Relaxed surfaces of Sr2CaTi3O9 (P4/mmm)

Miller indices refer to the conventional cell with roughly a = 3.9 Å, c = 11.8 Å. A slab's termination, or an adsorbate's site, needn't be the most stable one. Unless it was free, the lattice is the bulk crystal's, which may come from another functional.

A (201) slab with F added as an adsorbate (8 Ca, 1 F, 72 O, 16 Sr and 24 Ti atoms, net moment 0.2 μB), relaxed in r2SCAN with the first 68 atoms held:
121
Lattice="7.7783 0 0 0 23.649 0 0 0 23.073" pbc="T T F"
O 4.055 17.396 6.543
O 1.957 15.718 6.591
O 7.689 17.46 6.563
Sr 0.012 3.96 6.68
O 1.752 5.928 6.733
O 6.035 5.926 6.74
Ti 1.917 17.431 6.791
Ti 5.834 17.819 6.853
O 2.026 19.548 7.084
O 5.813 19.555 7.163
Sr 0.007 7.725 7.286
Sr 3.889 7.724 7.255
O 1.967 9.669 7.473
O 5.809 9.653 7.471
Ti 1.886 21.336 7.519
O 0.013 21.39 7.476
O 3.939 21.525 7.494
Ti 5.788 21.524 7.57
O 1.898 23.338 7.735
O 5.959 23.356 7.747
O 0.014 1.745 7.857
O 3.911 1.538 8.09
Ca 3.87 11.426 8.092
Ca 0.017 11.452 8.099
O 1.938 13.21 8.117
O 5.847 13.331 8.087
Ti 1.96 1.455 8.192
Ti 5.795 1.536 8.216
O 1.941 3.512 8.253
O 5.861 3.503 8.266
Sr 0.086 15.186 8.288
Sr 3.811 15.195 8.259
Ti 1.996 5.408 8.44
Ti 5.802 5.437 8.454
O 5.852 17.189 8.564
O 1.945 17.334 8.634
O 0.002 5.401 8.745
O 3.896 5.551 8.675
O 1.945 7.364 9.013
O 5.834 7.364 9.013
Sr 0 19.192 9.013
Sr 3.889 19.192 9.013
O 0 9.319 9.339
Ti 1.945 9.3 9.336
O 3.889 9.319 9.339
Ti 5.834 9.3 9.336
O 1.945 21.143 9.339
O 5.834 21.143 9.339
O 1.945 11.185 9.65
O 5.834 11.185 9.65
Ca 0 23.009 9.65
Ca 3.889 23.009 9.65
O 1.945 1.226 9.961
O 5.834 1.226 9.961
O 0 13.051 9.961
Ti 1.945 13.069 9.964
O 3.889 13.051 9.961
Ti 5.834 13.069 9.964
Sr 0 3.178 10.286
Sr 3.889 3.178 10.286
O 1.945 15.006 10.287
O 5.834 15.006 10.287
O 1.945 5.113 10.609
O 5.834 5.113 10.609
O 0 16.937 10.609
Ti 1.945 16.937 10.609
O 3.889 16.937 10.609
Ti 5.834 16.937 10.609
O 5.913 18.904 10.767
Sr 3.948 6.931 10.911
Sr 7.753 6.926 10.859
O 1.864 18.88 10.891
O 1.929 8.732 11.25
O 7.775 21.014 11.225
O 5.847 9.032 11.342
O 3.888 20.598 11.311
Ti 1.969 20.81 11.367
Ti 5.838 20.803 11.375
O 2.198 22.675 11.459
O 5.561 22.674 11.46
O 0.012 0.592 11.814
Ca 7.62 10.732 11.794
O 3.863 1.057 11.878
Ca 4.069 10.734 11.87
O 5.858 12.563 11.953
Ti 1.956 0.938 12.13
Ti 5.909 0.923 12.074
O 1.925 13.083 12.07
O 5.876 2.794 12.16
Sr 3.945 14.774 12.233
Sr 7.716 14.796 12.234
O 1.873 2.837 12.373
Ti 1.947 4.8 12.364
O 3.821 4.62 12.539
O 0.003 4.805 12.475
Ti 5.929 4.854 12.519
O 1.959 16.683 12.503
O 5.824 16.835 12.452
Sr 3.891 18.518 12.673
Sr 0 18.568 12.654
O 5.791 6.707 12.82
O 1.965 6.631 12.949
Ti 1.966 8.479 13.004
Ti 5.873 8.634 13.131
O 1.918 10.547 13.096
Ca 3.907 22.497 13.14
O 0.01 8.614 13.213
O 3.856 8.647 13.191
O 5.94 20.444 13.167
O 1.809 20.527 13.186
Ca 0.118 22.372 13.241
O 5.83 10.455 13.582
Ti 1.939 12.226 13.646
O 2.063 0.246 13.776
O 5.652 0.377 13.769
Ti 5.858 12.574 13.797
O 5.816 14.294 13.938
Sr 4.114 2.534 13.965
O 0.1 12.504 14.015
O 3.78 12.475 13.966
F 5.681 4.261 14.391

A (201) slab with F added as an adsorbate (8 Ca, 1 F, 72 O, 16 Sr and 24 Ti atoms, net moment 0.3 μB), relaxed in r2SCAN with the first 68 atoms held:
121
Lattice="7.7783 0 0 0 23.649 0 0 0 23.073" pbc="T T F"
O 3.805 12.581 6.596
O 0.184 12.675 6.57
O 5.847 14.31 6.633
Sr 3.901 2.4 6.664
O 2.236 0.447 6.773
O 5.554 0.441 6.769
Ti 5.799 12.591 6.806
Ti 1.947 12.213 6.863
O 5.944 10.516 7.023
O 1.915 10.478 7.1
O 0.047 8.587 7.469
O 3.908 8.709 7.467
Ti 5.781 8.759 7.502
O 1.892 20.477 7.45
O 5.881 20.477 7.451
Ca 7.772 22.31 7.473
Ca 3.901 22.468 7.471
Ti 1.891 8.561 7.555
O 3.898 4.653 7.829
O 2.021 6.705 7.763
O 5.816 6.71 7.754
Sr 3.893 18.613 7.899
Sr 7.775 18.605 7.897
O 0.023 4.789 8.051
O 1.952 16.649 8.075
O 5.828 16.767 8.121
Ti 1.906 4.842 8.209
Ti 5.851 4.925 8.185
O 1.992 2.865 8.273
O 5.808 2.857 8.259
Sr 3.976 14.834 8.313
Sr 7.701 14.819 8.282
Ti 1.919 0.947 8.465
Ti 5.877 0.973 8.454
O 5.836 12.61 8.647
O 1.97 12.734 8.605
O 0.006 0.78 8.672
O 3.892 0.926 8.823
Ca 0 10.865 9.005
Ca 3.889 10.865 9.005
O 1.945 22.69 9.005
O 5.834 22.69 9.005
O 1.945 8.999 9.316
O 5.834 8.999 9.316
O 0 20.824 9.316
Ti 1.945 20.805 9.319
O 3.889 20.824 9.316
Ti 5.834 20.805 9.319
Sr 0 7.048 9.642
Sr 3.889 7.048 9.642
O 1.945 18.869 9.642
O 5.834 18.869 9.642
O 1.945 5.113 9.964
O 5.834 5.113 9.964
O 0 16.937 9.964
Ti 1.945 16.937 9.964
O 3.889 16.937 9.964
Ti 5.834 16.937 9.964
Sr 0 3.178 10.287
Sr 3.889 3.178 10.287
O 1.945 15.006 10.286
O 5.834 15.006 10.286
O 1.945 1.226 10.612
O 5.834 1.226 10.612
O 0 13.051 10.612
Ti 1.945 13.069 10.609
O 3.889 13.051 10.612
Ti 5.834 13.069 10.609
O 1.987 11.133 10.709
O 5.788 11.138 10.823
Ca 0.057 22.974 10.944
Ca 3.91 23.095 10.889
O 3.887 9.277 11.239
O 7.777 9.403 11.256
O 1.913 21.204 11.278
O 5.855 21.224 11.281
Ti 1.945 9.309 11.355
Ti 5.827 9.304 11.359
O 5.886 7.379 11.534
O 1.89 7.396 11.554
Sr 0.044 19.197 11.674
Sr 3.857 19.2 11.668
O 0 5.393 11.839
O 3.885 5.595 11.897
O 1.946 17.408 11.924
O 5.831 17.393 11.955
Ti 1.978 5.438 12.129
Ti 5.796 5.448 12.109
O 1.927 3.532 12.336
O 5.839 3.528 12.321
Ti 1.978 1.504 12.379
Ti 5.813 1.527 12.368
Ca 3.877 11.491 12.447
Sr 0.008 15.203 12.445
O 3.889 1.58 12.456
Ca 7.777 11.53 12.459
O 1.937 13.086 12.468
O 5.851 13.152 12.479
Sr 3.874 15.193 12.455
O 7.766 1.767 12.694
O 1.874 23.417 12.921
O 5.866 23.411 12.935
O 1.986 9.714 13.146
Ti 1.975 21.421 13.09
Ti 5.86 21.496 13.056
O 3.889 21.561 13.127
O 5.789 9.62 13.176
O 7.757 21.519 13.162
Sr 7.769 7.73 13.315
Sr 3.896 7.707 13.36
O 5.813 19.616 13.522
O 1.947 19.661 13.534
Ti 5.833 17.745 13.711
O 1.752 5.957 13.839
O 6.019 5.956 13.826
Ti 1.947 17.497 13.759
Sr 7.768 3.98 13.903
O 3.914 17.666 13.901
O 7.741 17.676 13.898
F 5.828 15.744 14.005
O 1.936 15.769 13.988

A (201) slab (8 Ca, 72 O, 16 Sr and 24 Ti atoms), relaxed in r2SCAN with the first 68 atoms held:
120
Lattice="7.7783 0 0 0 23.649 0 0 0 23.073" pbc="T T F"
O 3.805 12.581 6.596
O 0.184 12.675 6.57
O 5.847 14.31 6.633
Sr 3.901 2.4 6.664
O 2.236 0.447 6.773
O 5.554 0.441 6.769
Ti 5.799 12.591 6.806
Ti 1.947 12.213 6.863
O 5.944 10.516 7.023
O 1.915 10.478 7.1
O 0.047 8.587 7.469
O 3.908 8.709 7.467
Ti 5.781 8.759 7.502
O 1.892 20.477 7.45
O 5.881 20.477 7.451
Ca 7.772 22.31 7.473
Ca 3.901 22.468 7.471
Ti 1.891 8.561 7.555
O 3.898 4.653 7.829
O 2.021 6.705 7.763
O 5.816 6.71 7.754
Sr 3.893 18.613 7.899
Sr 7.775 18.605 7.897
O 0.023 4.789 8.051
O 1.952 16.649 8.075
O 5.828 16.767 8.121
Ti 1.906 4.842 8.209
Ti 5.851 4.925 8.185
O 1.992 2.865 8.273
O 5.808 2.857 8.259
Sr 3.976 14.834 8.313
Sr 7.701 14.819 8.282
Ti 1.919 0.947 8.465
Ti 5.877 0.973 8.454
O 5.836 12.61 8.647
O 1.97 12.734 8.605
O 0.006 0.78 8.672
O 3.892 0.926 8.823
Ca 0 10.865 9.005
Ca 3.889 10.865 9.005
O 1.945 22.69 9.005
O 5.834 22.69 9.005
O 1.945 8.999 9.316
O 5.834 8.999 9.316
O 0 20.824 9.316
Ti 1.945 20.805 9.319
O 3.889 20.824 9.316
Ti 5.834 20.805 9.319
Sr 0 7.048 9.642
Sr 3.889 7.048 9.642
O 1.945 18.869 9.642
O 5.834 18.869 9.642
O 1.945 5.113 9.964
O 5.834 5.113 9.964
O 0 16.937 9.964
Ti 1.945 16.937 9.964
O 3.889 16.937 9.964
Ti 5.834 16.937 9.964
Sr 0 3.178 10.287
Sr 3.889 3.178 10.287
O 1.945 15.006 10.286
O 5.834 15.006 10.286
O 1.945 1.226 10.612
O 5.834 1.226 10.612
O 0 13.051 10.612
Ti 1.945 13.069 10.609
O 3.889 13.051 10.612
Ti 5.834 13.069 10.609
O 1.968 11.147 10.711
O 5.808 11.178 10.912
Ca 3.895 23.127 10.888
Ca 0.065 23.003 10.96
O 3.889 9.314 11.231
Ti 1.945 9.296 11.336
O 7.775 9.401 11.259
O 1.926 21.129 11.29
O 5.851 21.28 11.259
Ti 5.827 9.296 11.364
O 5.876 7.384 11.537
O 1.906 7.409 11.568
Sr 0.07 19.23 11.689
Sr 3.829 19.234 11.658
O 0.002 5.401 11.841
O 3.889 5.596 11.895
O 5.83 17.121 12.043
O 1.951 17.361 11.955
Ti 1.988 5.416 12.125
Ti 5.799 5.447 12.099
O 1.942 3.533 12.336
O 5.837 3.525 12.319
Sr 0.05 15.208 12.26
Sr 3.836 15.204 12.273
Ti 1.963 1.477 12.382
Ti 5.8 1.549 12.362
O 3.891 1.564 12.452
Ca 0.045 11.507 12.452
Ca 3.834 11.466 12.452
O 1.939 13.102 12.459
O 5.853 13.346 12.489
O -0.001 1.775 12.692
O 1.86 23.369 12.848
O 5.891 23.421 12.942
Ti 5.878 21.568 13.027
O 1.983 9.765 13.128
Ti 1.998 21.371 13.101
O 3.891 21.52 13.142
O 5.782 9.593 13.187
O 7.745 21.446 13.16
Sr 7.772 7.715 13.311
O 5.797 19.547 13.349
Sr 3.899 7.692 13.36
O 1.965 19.573 13.528
Ti 5.825 17.818 13.719
O 1.759 5.951 13.836
O 6.016 5.953 13.821
Ti 1.94 17.407 13.798
Sr 7.776 3.974 13.892
O 1.931 15.693 13.951
O 4.009 17.433 14.039
O 7.667 17.475 14.021

A (201) slab with F added as an adsorbate (8 Ca, 1 F, 72 O, 16 Sr and 24 Ti atoms, net moment 1 μB), relaxed in HSE06+D4 with the first 68 atoms held:
121
Lattice="7.7783 0 0 0 23.649 0 0 0 23.073" pbc="T T F"
O 3.805 12.581 6.596
O 0.184 12.675 6.57
O 5.847 14.31 6.633
Sr 3.901 2.4 6.664
O 2.236 0.447 6.773
O 5.554 0.441 6.769
Ti 5.799 12.591 6.806
Ti 1.947 12.213 6.863
O 5.944 10.516 7.023
O 1.915 10.478 7.1
O 0.047 8.587 7.469
O 3.908 8.709 7.467
Ti 5.781 8.759 7.502
O 1.892 20.477 7.45
O 5.881 20.477 7.451
Ca 7.772 22.31 7.473
Ca 3.901 22.468 7.471
Ti 1.891 8.561 7.555
O 3.898 4.653 7.829
O 2.021 6.705 7.763
O 5.816 6.71 7.754
Sr 3.893 18.613 7.899
Sr 7.775 18.605 7.897
O 0.023 4.789 8.051
O 1.952 16.649 8.075
O 5.828 16.767 8.121
Ti 1.906 4.842 8.209
Ti 5.851 4.925 8.185
O 1.992 2.865 8.273
O 5.808 2.857 8.259
Sr 3.976 14.834 8.313
Sr 7.701 14.819 8.282
Ti 1.919 0.947 8.465
Ti 5.877 0.973 8.454
O 5.836 12.61 8.647
O 1.97 12.734 8.605
O 0.006 0.78 8.672
O 3.892 0.926 8.823
Ca 0 10.865 9.005
Ca 3.889 10.865 9.005
O 1.945 22.69 9.005
O 5.834 22.69 9.005
O 1.945 8.999 9.316
O 5.834 8.999 9.316
O 0 20.824 9.316
Ti 1.945 20.805 9.319
O 3.889 20.824 9.316
Ti 5.834 20.805 9.319
Sr 0 7.048 9.642
Sr 3.889 7.048 9.642
O 1.945 18.869 9.642
O 5.834 18.869 9.642
O 1.945 5.113 9.964
O 5.834 5.113 9.964
O 0 16.937 9.964
Ti 1.945 16.937 9.964
O 3.889 16.937 9.964
Ti 5.834 16.937 9.964
Sr 0 3.178 10.287
Sr 3.889 3.178 10.287
O 1.945 15.006 10.286
O 5.834 15.006 10.286
O 1.945 1.226 10.612
O 5.834 1.226 10.612
O 0 13.051 10.612
Ti 1.945 13.069 10.609
O 3.889 13.051 10.612
Ti 5.834 13.069 10.609
O 1.98 11.139 10.722
O 5.794 11.144 10.84
Ca 0.009 23.035 10.814
Ca 3.877 23.198 10.82
O 3.887 9.268 11.21
O 7.777 9.391 11.245
Ti 1.944 9.296 11.321
Ti 5.828 9.296 11.325
O 1.755 21.223 11.268
O 6.038 21.226 11.275
O 1.885 7.386 11.544
O 5.893 7.366 11.521
Sr 3.853 19.15 11.634
Sr 0.04 19.172 11.607
O 0.001 5.341 11.814
O 3.886 5.594 11.88
O 5.825 17.433 11.926
O 1.949 17.452 11.895
Ti 1.986 5.422 12.097
Ti 5.791 5.436 12.073
O 1.975 3.505 12.315
O 5.797 3.495 12.297
Ti 1.958 1.501 12.366
O 3.897 1.467 12.436
Ti 5.818 1.525 12.353
Ca 0.009 11.51 12.425
Ca 3.866 11.458 12.419
Sr 3.877 15.148 12.43
Sr 0.004 15.175 12.437
O 1.936 13.105 12.451
O 5.856 13.186 12.459
O 7.771 1.81 12.643
O 3.902 21.594 12.923
O 1.774 23.407 12.9
O 6.016 23.376 12.898
Ti 1.994 21.461 13.033
Ti 5.763 21.51 13.003
O 5.776 9.592 13.135
O 2 9.703 13.102
Sr 3.898 7.71 13.309
Sr 7.765 7.707 13.27
O 1.883 19.742 13.497
O 5.858 19.673 13.47
O 0.001 21.556 13.527
Ti 1.973 17.511 13.717
Ti 5.86 17.778 13.667
O 1.741 5.924 13.79
O 6.029 5.921 13.776
O 3.902 17.748 13.843
O 7.718 17.684 13.842
Sr 7.768 3.978 13.854
O 1.949 15.809 13.94
F 5.793 15.797 13.987

A (201) slab (8 Ca, 72 O, 16 Sr and 24 Ti atoms), relaxed in HSE06+D4 with the first 68 atoms held:
120
Lattice="7.7783 0 0 0 23.649 0 0 0 23.073" pbc="T T F"
O 3.805 12.581 6.596
O 0.184 12.675 6.57
O 5.847 14.31 6.633
Sr 3.901 2.4 6.664
O 2.236 0.447 6.773
O 5.554 0.441 6.769
Ti 5.799 12.591 6.806
Ti 1.947 12.213 6.863
O 5.944 10.516 7.023
O 1.915 10.478 7.1
O 0.047 8.587 7.469
O 3.908 8.709 7.467
Ti 5.781 8.759 7.502
O 1.892 20.477 7.45
O 5.881 20.477 7.451
Ca 7.772 22.31 7.473
Ca 3.901 22.468 7.471
Ti 1.891 8.561 7.555
O 3.898 4.653 7.829
O 2.021 6.705 7.763
O 5.816 6.71 7.754
Sr 3.893 18.613 7.899
Sr 7.775 18.605 7.897
O 0.023 4.789 8.051
O 1.952 16.649 8.075
O 5.828 16.767 8.121
Ti 1.906 4.842 8.209
Ti 5.851 4.925 8.185
O 1.992 2.865 8.273
O 5.808 2.857 8.259
Sr 3.976 14.834 8.313
Sr 7.701 14.819 8.282
Ti 1.919 0.947 8.465
Ti 5.877 0.973 8.454
O 5.836 12.61 8.647
O 1.97 12.734 8.605
O 0.006 0.78 8.672
O 3.892 0.926 8.823
Ca 0 10.865 9.005
Ca 3.889 10.865 9.005
O 1.945 22.69 9.005
O 5.834 22.69 9.005
O 1.945 8.999 9.316
O 5.834 8.999 9.316
O 0 20.824 9.316
Ti 1.945 20.805 9.319
O 3.889 20.824 9.316
Ti 5.834 20.805 9.319
Sr 0 7.048 9.642
Sr 3.889 7.048 9.642
O 1.945 18.869 9.642
O 5.834 18.869 9.642
O 1.945 5.113 9.964
O 5.834 5.113 9.964
O 0 16.937 9.964
Ti 1.945 16.937 9.964
O 3.889 16.937 9.964
Ti 5.834 16.937 9.964
Sr 0 3.178 10.287
Sr 3.889 3.178 10.287
O 1.945 15.006 10.286
O 5.834 15.006 10.286
O 1.945 1.226 10.612
O 5.834 1.226 10.612
O 0 13.051 10.612
Ti 1.945 13.069 10.609
O 3.889 13.051 10.612
Ti 5.834 13.069 10.609
O 1.956 11.152 10.703
O 5.822 11.179 10.908
Ca 7.728 23.02 10.914
Ca 3.784 23.13 10.874
O 3.891 9.327 11.204
O 7.777 9.382 11.242
O 5.896 21.275 11.234
Ti 1.95 9.292 11.315
Ti 5.83 9.294 11.344
O 1.925 21.128 11.266
O 5.866 7.381 11.515
O 1.927 7.414 11.554
Sr 0.04 19.23 11.618
Sr 3.793 19.251 11.653
O 0.007 5.407 11.816
O 3.897 5.581 11.876
O 1.934 17.383 11.928
O 5.864 17.136 12.014
Ti 1.999 5.406 12.097
Ti 5.804 5.438 12.069
Sr 0.048 15.196 12.222
Ti 5.767 1.543 12.344
O 1.952 3.535 12.306
O 5.868 3.515 12.29
Sr 3.842 15.217 12.256
Ti 1.933 1.471 12.368
O 3.91 1.571 12.438
Ca 0.062 11.492 12.423
Ca 3.828 11.461 12.428
O 1.937 13.105 12.438
O 5.852 13.355 12.463
O 0.035 1.77 12.675
O 1.931 23.371 12.823
O 5.958 23.418 12.896
Ti 5.763 21.576 12.983
O 1.985 9.773 13.087
O 0.025 21.446 13.147
Ti 1.849 21.371 13.067
O 3.955 21.537 13.079
O 5.78 9.568 13.152
Sr 3.911 7.68 13.315
Sr 7.774 7.689 13.266
O 5.83 19.567 13.308
O 2.01 19.594 13.499
Ti 5.83 17.846 13.672
Sr 0.009 3.971 13.847
O 1.764 5.936 13.791
O 6.019 5.937 13.774
Ti 1.887 17.434 13.757
O 1.965 15.741 13.925
O 4.064 17.461 13.991
O 7.695 17.503 13.984
